Relaxed surfaces of ScCrCoO4 (P4122)

Miller indices refer to the conventional cell with roughly a = 6.0 Å, c = 8.5 Å. A slab's termination, or an adsorbate's site, needn't be the most stable one. Unless it was free, the lattice is the bulk crystal's, which may come from another functional.

A (110) slab (12 Co, 12 Cr, 48 O and 12 Sc atoms), relaxed in r2SCAN:
84
Lattice="8.5021 0 0 0 8.5044 0 0 0 27.6334" pbc="T T F"
Co 0 7.441 8.125
O 7.61 2.142 8.411
O 0.892 4.237 8.411
O 1.334 0.081 8.508
Sc 1.169 2.264 8.523
Sc 7.333 4.114 8.523
O 7.168 6.298 8.508
O 3.304 6.54 8.568
O 5.198 8.343 8.568
O 3.169 1.877 8.651
O 5.333 4.501 8.651
Cr 5.166 6.409 8.698
Cr 3.336 8.473 8.698
Co 6.393 1.054 9.442
Co 2.109 5.324 9.442
O 3.201 0.121 10.585
O 1.229 2.101 10.56
Cr 3.244 2.134 10.573
O 5.23 2.254 10.598
O 3.272 4.124 10.598
Cr 5.258 4.245 10.573
O 7.273 4.277 10.56
O 5.301 6.257 10.585
Sc 1.095 0.013 10.687
Sc 7.407 6.365 10.687
O 0.997 6.416 10.784
O 7.505 8.467 10.784
Co 0 3.189 11.689
Co 4.251 7.441 11.772
O 3.272 2.162 12.601
O 5.23 4.216 12.601
Sc 5.377 2.125 12.672
Sc 3.125 4.253 12.672
O 7.536 6.507 12.749
O 0.966 8.376 12.749
O 5.481 0.032 12.843
Cr 7.475 0 12.788
O 3.021 6.346 12.843
Cr 1.027 6.378 12.788
O 7.457 1.989 12.857
O 1.045 4.389 12.857
Co 2.145 1.063 13.817
Co 6.358 5.315 13.817
O 7.457 0.137 14.776
O 5.481 2.094 14.79
Cr 7.475 2.126 14.845
Cr 1.027 4.252 14.845
O 3.021 4.284 14.79
O 1.045 6.241 14.776
O 0.966 2.255 14.884
O 7.536 4.123 14.884
Sc 5.377 0.001 14.961
Sc 3.125 6.377 14.961
O 5.23 6.414 15.032
O 3.272 8.468 15.032
Co 4.251 3.189 15.862
Co 0 7.441 15.944
O 7.505 2.163 16.85
O 0.997 4.215 16.85
Sc 1.095 2.113 16.946
Sc 7.407 4.265 16.946
O 3.201 2.005 17.048
O 5.301 4.373 17.048
O 3.272 6.507 17.035
O 5.23 8.376 17.035
O 1.229 0.025 17.074
Cr 5.258 6.386 17.06
O 7.273 6.353 17.074
Cr 3.244 8.497 17.06
Co 6.393 1.072 18.191
Co 2.109 5.307 18.191
Cr 3.336 2.157 18.936
Cr 5.166 4.221 18.936
O 3.169 0.249 18.982
O 5.333 6.129 18.982
O 1.334 2.045 19.126
O 5.198 2.287 19.065
O 3.304 4.091 19.065
O 7.168 4.333 19.126
Sc 7.333 6.516 19.111
Sc 1.169 8.367 19.111
O 0.892 6.394 19.222
O 7.61 8.489 19.222
Co 0 3.189 19.509

A (110) slab (12 Co, 12 Cr, 48 O and 12 Sc atoms), relaxed in r2SCAN with the first 28 atoms held:
84
Lattice="8.5021 0 0 0 8.5044 0 0 0 26.6912" pbc="T T F"
Co 6.386 1.063 11.701
Co 2.116 5.315 11.701
O 3.199 0.136 12.663
O 1.221 2.095 12.687
Cr 3.227 2.126 12.725
Cr 5.275 4.252 12.725
O 7.281 4.283 12.687
O 5.303 6.242 12.663
Sc 1.122 0 12.823
O 5.213 2.262 12.753
O 3.289 4.116 12.753
Sc 7.38 6.378 12.823
O 0.986 6.409 12.922
O 7.516 8.473 12.922
Co 0 3.189 13.817
Co 4.251 7.441 13.836
O 3.265 2.157 14.731
O 5.237 4.221 14.731
Sc 5.373 2.126 14.83
Sc 3.129 4.252 14.83
Cr 7.478 0 14.928
Cr 1.024 6.378 14.928
O 7.54 6.514 14.901
O 0.962 8.368 14.901
O 5.472 0.031 14.966
O 7.451 1.99 14.99
O 1.052 4.388 14.99
O 3.03 6.347 14.966
Co 2.175 1.129 8.056
Co 6.327 5.249 8.056
O 0.887 2.323 8.446
O 7.615 4.055 8.446
O 7.42 0.181 8.46
O 5.515 2.079 8.478
O 2.987 4.299 8.478
O 1.083 6.198 8.46
Sc 5.436 0.089 8.631
Cr 7.42 2.081 8.593
Cr 1.082 4.297 8.593
Sc 3.066 6.289 8.631
O 5.166 6.502 8.61
O 3.336 8.381 8.61
Co 4.251 3.189 9.453
Co 0 7.441 9.48
O 7.524 2.167 10.502
O 0.978 4.212 10.502
Sc 1.147 2.107 10.596
Sc 7.355 4.271 10.596
O 3.288 6.508 10.642
O 5.214 8.374 10.642
O 1.228 0.024 10.714
O 3.213 1.985 10.736
O 5.289 4.393 10.736
Cr 5.273 6.382 10.689
O 7.274 6.354 10.714
Cr 3.229 8.5 10.689
Co 2.13 1.067 15.931
Co 6.373 5.312 15.931
O 7.486 0.13 16.914
O 5.464 2.14 16.939
O 3.039 4.238 16.939
O 1.017 6.249 16.914
Cr 7.476 2.136 16.995
O 0.961 2.253 16.973
O 7.541 4.125 16.973
Cr 1.026 4.242 16.995
Sc 5.413 0.059 17.123
Sc 3.089 6.319 17.123
O 5.231 6.424 17.078
O 3.271 8.458 17.078
Co 4.251 3.189 18.208
Co 0 7.441 18.195
O 7.575 2.245 18.934
O 0.927 4.133 18.934
Cr 3.194 0.013 18.958
Sc 1.106 2.105 18.995
Sc 7.396 4.273 18.995
Cr 5.308 6.365 18.958
O 7.228 6.384 19.031
O 1.274 8.499 19.031
O 3.19 1.917 19.083
O 5.312 4.461 19.083
O 3.385 6.588 19.083
O 5.117 8.295 19.083

A (001) slab (8 Co, 8 Cr, 32 O and 8 Sc atoms), relaxed in r2SCAN with the first 28 atoms held:
56
Lattice="6.0119 0 0 0 6.0119 0 0 0 30.9816" pbc="T T F"
O 2.943 4.43 11.702
Sc 1.587 0 11.838
Cr 1.558 3.006 11.838
O 0.166 4.451 11.807
O 0.166 1.561 11.869
O 2.943 1.582 11.974
Co 4.516 4.516 12.901
O 1.582 2.943 13.828
O 1.561 0.166 13.933
O 4.451 0.166 13.995
Sc 0 1.587 13.964
Cr 3.006 1.558 13.964
O 4.43 2.943 14.1
Co 1.496 4.516 15.027
O 3.069 1.582 15.954
Sc 4.425 0 16.09
O 5.846 1.561 16.059
Cr 4.454 3.006 16.09
O 5.846 4.451 16.121
O 3.069 4.43 16.226
Co 1.496 1.496 17.153
O 4.43 3.069 18.08
Sc 0 4.425 18.216
Cr 3.006 4.454 18.216
O 1.561 5.846 18.247
O 4.451 5.846 18.185
O 1.582 3.069 18.352
Co 4.516 1.496 19.279
O 3.104 1.586 7.594
O 5.806 1.57 7.745
O 5.695 4.399 7.662
Sc 4.42 5.994 7.667
Cr 4.436 2.934 7.801
O 3.154 4.384 7.802
Co 1.49 1.54 8.529
Sc 0.075 4.452 9.637
O 4.446 3.08 9.676
Cr 3.017 4.471 9.715
O 4.463 5.846 9.704
O 1.587 5.886 9.739
O 1.603 3.044 9.847
Co 4.521 1.477 10.801
O 2.946 4.422 20.198
Cr 1.554 3.005 20.326
O 0.159 4.444 20.308
Sc 1.575 5.981 20.349
O 0.165 1.558 20.387
O 2.934 1.575 20.453
Co 4.501 4.524 21.521
O 4.476 0.215 22.44
Cr 3.12 1.566 22.355
Sc 5.923 1.588 22.416
O 1.612 2.855 22.363
O 1.587 0.329 22.543
O 4.45 2.907 22.586
Co 1.724 4.583 22.858

A (103) slab (16 Co, 16 Cr, 64 O and 16 Sc atoms), relaxed in r2SCAN with the first 44 atoms held:
112
Lattice="6.0119 0 0 0 19.9401 0 0 0 25.1629" pbc="T T F"
Sc 0 11.407 10.715
Cr 3.006 11.381 10.727
Sc 0 1.285 10.787
Cr 3.006 1.311 10.774
Cr 1.558 6.346 10.751
Sc 4.425 16.316 10.751
Co 4.516 8.165 11.068
Co 1.496 18.122 11.074
O 4.43 0.001 11.242
O 1.561 10.108 11.293
O 4.451 10.135 11.349
O 0.166 5.052 11.395
O 5.846 14.917 11.445
O 1.582 0.117 11.488
O 2.943 5.116 11.481
O 3.069 14.943 11.549
Sc 1.587 3.627 12.033
Cr 4.454 13.597 12.033
O 3.069 12.251 12.517
O 2.943 2.138 12.585
O 1.582 7.137 12.578
O 5.846 12.277 12.621
O 0.166 2.202 12.671
O 4.451 17.059 12.717
O 4.43 7.253 12.824
O 1.561 17.086 12.773
Co 1.496 9.072 12.991
Co 4.516 19.029 12.997
Cr 1.558 0.908 13.315
Cr 3.006 5.943 13.291
Sc 0 5.969 13.279
Sc 4.425 10.878 13.315
Cr 3.006 15.813 13.338
Sc 0 15.788 13.351
Co 4.516 2.727 13.632
Co 1.496 12.685 13.638
O 4.43 14.503 13.806
O 1.561 4.671 13.857
O 4.451 4.697 13.913
O 5.846 9.48 14.009
O 0.166 19.555 13.959
O 2.943 19.619 14.045
O 3.069 9.505 14.113
O 1.582 14.619 14.052
O 0.09 2.927 7.439
O 1.574 17.994 7.504
O 0.073 12.985 7.594
O 1.563 7.862 7.745
O 4.405 7.958 7.675
O 4.419 18.048 7.764
Sc 4.648 1.94 8.189
Co 4.469 9.72 8.238
Cr 1.363 11.911 8.216
Sc 0.033 16.865 8.177
Co 1.535 19.704 8.194
Cr 3.059 6.736 8.325
Sc 5.949 6.765 8.263
Cr 2.937 16.864 8.273
Co 1.137 3.669 8.675
O 4.436 5.444 8.664
Co 4.884 13.73 8.682
O 5.841 0.432 8.838
O 0.129 10.462 8.806
O 2.903 10.626 8.837
O 1.54 15.64 8.782
O 4.419 15.587 8.762
O 3.126 0.532 8.883
O 1.579 5.492 8.92
Sc 1.594 9.064 9.374
Cr 4.462 19.038 9.43
O 2.937 7.561 10.043
O 1.59 12.593 10.022
O 3.074 17.725 9.972
O 5.847 17.73 10.034
O 4.466 2.565 10.08
O 0.159 7.629 10.095
O 1.571 2.578 10.208
O 4.422 12.691 10.253
Co 4.524 4.58 10.386
Co 1.497 14.547 10.37
Cr 4.435 8.184 14.612
Sc 1.616 18.136 14.659
O 3.097 6.793 15.086
O 1.56 1.692 15.158
O 5.83 6.816 15.204
O 2.937 16.616 15.15
O 4.464 1.784 15.335
O 4.504 11.633 15.274
O 0.197 16.647 15.255
O 1.545 11.687 15.366
Co 1.353 3.628 15.6
Co 4.646 13.601 15.647
Sc 6.001 0.404 15.845
Co 1.5 7.486 15.828
Cr 1.573 15.282 15.84
Cr 3.036 0.445 15.918
Sc 4.473 5.366 15.873
Sc 0.006 10.275 15.874
Co 4.543 17.335 15.907
Cr 3.007 10.373 16.014
O 4.448 9.101 16.303
O 4.466 19.121 16.307
O 1.546 19.217 16.348
O 5.683 3.922 16.549
O 2.969 4.19 16.539
O 1.558 9.17 16.486
O 0.295 14.059 16.547
O 3.033 14.27 16.524
Cr 4.105 2.802 16.894
Sc 1.886 12.797 17.063
O 3.324 1.402 17.554
O 2.907 11.297 17.617

A (210) slab (16 Co, 16 Cr, 64 O and 16 Sc atoms), relaxed in r2SCAN with the first 42 atoms held:
112
Lattice="8.5044 0 0 0 13.443 0 0 0 25.2041" pbc="T T F"
O 4.221 4.828 10.807
Sc 2.126 4.668 10.859
O 4.283 11.601 10.911
O 0.031 4.531 10.956
Sc 6.378 11.464 11.008
O 8.473 11.304 11.059
O 2.157 6.699 11.431
O 6.242 0.043 11.513
Cr 4.252 0.049 11.581
O 2.262 0.099 11.627
Co 5.315 3.37 11.609
Sc 4.252 6.796 11.568
Co 3.189 10.085 11.596
O 6.347 6.848 11.728
O 4.116 1.924 12.235
O 0.136 2.038 12.178
Cr 2.126 1.992 12.228
Cr 6.378 8.763 12.327
O 8.368 8.83 12.32
O 4.388 8.717 12.377
O 2.095 3.907 12.827
Co 1.063 7.384 12.947
O 6.514 10.655 12.929
Co 7.441 0.669 12.959
Sc 0 3.958 12.987
Cr 0 10.705 12.975
O 1.99 10.712 13.042
O 6.409 4.055 13.124
Sc 2.126 12.733 13.547
O 4.221 12.893 13.496
O 4.283 6.224 13.6
O 0.031 12.596 13.644
O 8.473 5.927 13.748
Sc 6.378 6.087 13.697
O 2.157 1.322 14.12
O 6.242 8.108 14.202
Sc 4.252 1.419 14.257
Co 3.189 4.708 14.285
Cr 4.252 8.115 14.269
O 2.262 8.165 14.315
Co 5.315 11.436 14.297
O 6.347 1.47 14.417
O 1.992 2.008 7.419
O 6.569 8.069 7.525
O 6.658 1.414 7.749
O 1.843 8.013 7.688
Sc 0.155 1.275 7.778
Cr 8.292 8.082 7.755
Co 1.766 3.826 7.925
O 4.304 3.583 8.222
O 0.144 9.909 8.196
Sc 2.268 9.913 8.2
O 4.231 10.239 8.199
Co 7.451 11.261 8.186
Sc 6.316 3.359 8.341
O 8.454 3.262 8.394
O 2.158 11.992 8.728
Co 5.352 8.733 8.794
Co 3.293 2.041 8.903
O 6.242 5.303 8.887
O 2.317 5.382 8.876
Sc 4.135 12.095 8.922
Cr 4.36 5.357 8.975
O 6.252 12.312 9.022
Cr 2.122 7.32 9.468
O 4.131 7.259 9.513
O 0.118 7.39 9.519
Cr 6.388 0.72 9.614
O 4.4 0.65 9.67
O 8.422 0.766 9.673
O 2.115 9.234 10.127
O 6.505 2.602 10.232
Co 7.4 6.016 10.234
Co 1.107 12.689 10.208
Cr 8.498 2.661 10.314
Sc 0.02 9.339 10.334
O 1.994 2.644 10.376
O 6.43 9.435 10.436
O 4.133 9.97 14.939
Cr 2.124 10.065 14.92
O 0.149 10.153 14.885
Cr 6.392 3.391 15.035
O 8.357 3.498 15.036
O 4.363 3.346 15.069
O 2.162 11.973 15.537
Co 1.023 1.987 15.558
O 6.492 5.282 15.647
O 2.011 5.35 15.69
Cr 8.489 5.411 15.745
Co 7.441 8.748 15.662
O 6.374 12.183 15.798
Sc 0.086 12.07 15.876
O 8.471 0.614 16.24
O 0.014 7.257 16.191
Sc 1.955 7.492 16.191
O 4.131 7.465 16.246
Sc 6.537 0.806 16.335
O 4.342 0.884 16.339
Co 5.018 5.864 16.701
Co 3.575 12.582 16.658
O 2.211 9.354 16.761
O 2.237 2.632 16.923
O 6.116 2.724 16.869
Cr 4.215 2.779 16.877
Sc 4.22 9.509 16.937
O 6.24 9.396 17.025
Cr 2.074 4.35 17.257
Cr 6.421 11.18 17.43
O 3.88 4.621 17.614
O 0.507 4.925 17.617
O 4.496 11.362 17.71
O 8.053 11.718 17.761

A (001) slab (16 Co, 16 Cr, 64 O and 16 Sc atoms), relaxed in r2SCAN with the first 58 atoms held:
112
Lattice="6.0119 0 0 0 12.0237 0 0 0 31.9087" pbc="T T F"
Co 4.516 1.496 11.702
Co 4.516 7.508 11.702
O 2.943 4.43 12.629
O 2.943 10.442 12.629
O 0.166 4.451 12.734
O 0.166 10.463 12.734
Sc 1.587 0 12.765
O 0.166 1.561 12.796
Cr 1.558 3.006 12.765
Sc 1.587 6.012 12.765
O 0.166 7.573 12.796
Cr 1.558 9.018 12.765
O 2.943 1.582 12.901
O 2.943 7.594 12.901
Co 4.516 4.516 13.828
Co 4.516 10.528 13.828
O 1.582 2.943 14.755
O 1.582 8.954 14.755
O 1.561 0.166 14.86
O 4.451 0.166 14.922
Sc 0 1.587 14.891
Cr 3.006 1.558 14.891
O 1.561 6.178 14.86
O 4.451 6.178 14.922
Sc 0 7.598 14.891
Cr 3.006 7.57 14.891
O 4.43 2.943 15.027
O 4.43 8.954 15.027
Co 1.496 4.516 15.954
Co 1.496 10.528 15.954
O 3.069 1.582 16.881
O 3.069 7.594 16.881
Sc 4.425 0 17.017
O 5.846 1.561 16.986
Cr 4.454 3.006 17.017
O 5.846 4.451 17.048
Sc 4.425 6.012 17.017
O 5.846 7.573 16.986
Cr 4.454 9.018 17.017
O 5.846 10.463 17.048
O 3.069 4.43 17.153
O 3.069 10.442 17.153
Co 1.496 1.496 18.08
Co 1.496 7.508 18.08
O 4.43 3.069 19.008
O 4.43 9.081 19.008
Sc 0 4.425 19.143
Cr 3.006 4.454 19.143
O 4.451 5.846 19.112
Sc 0 10.437 19.143
Cr 3.006 10.466 19.143
O 4.451 11.858 19.112
O 1.561 5.846 19.175
O 1.561 11.858 19.175
O 1.582 3.069 19.279
O 1.582 9.081 19.279
Co 4.516 1.496 20.207
Co 4.516 7.508 20.207
Co 1.482 9.281 8.185
O 2.988 7.728 8.33
O 3.133 1.552 8.414
O 5.89 7.674 8.42
O 5.864 10.363 8.505
Sc 4.45 0.113 8.552
O 5.798 1.548 8.553
Cr 4.439 2.98 8.632
O 5.697 4.5 8.558
Sc 4.39 6.014 8.558
Cr 4.462 8.954 8.629
O 3.068 10.391 8.607
O 3.135 4.456 8.694
Co 1.502 1.532 9.449
Co 1.457 7.367 9.598
O 4.448 3.073 10.543
Sc 0.058 4.412 10.541
O 4.432 9.093 10.522
Cr 3.027 4.453 10.633
O 4.468 5.898 10.581
Cr 2.997 10.475 10.637
O 4.442 11.85 10.58
O 1.588 5.829 10.699
Sc 0.019 10.485 10.65
O 1.564 11.852 10.666
O 1.607 3.064 10.772
O 1.572 9.071 10.762
O 2.981 4.426 21.122
O 0.223 4.449 21.201
Sc 1.602 6.003 21.247
O 2.917 10.43 21.165
O 0.143 1.619 21.317
Cr 1.577 3.003 21.252
O 0.139 7.501 21.328
Cr 1.53 9.007 21.303
O 0.135 10.437 21.256
O 2.927 1.585 21.374
O 2.946 7.573 21.374
Sc 1.541 11.96 21.379
Co 4.659 4.529 22.271
Co 4.493 10.529 22.477
O 1.55 8.759 23.247
O 4.456 0.279 23.337
Cr 3.038 1.566 23.275
Sc 5.923 1.652 23.334
O 1.625 3.034 23.272
Cr 3.056 7.563 23.278
O 1.509 0.404 23.361
O 1.644 6.104 23.39
Sc 5.952 7.526 23.356
O 4.355 6.062 23.507
O 4.459 8.835 23.457
O 4.31 3.058 23.595
Co 2.78 4.549 23.738
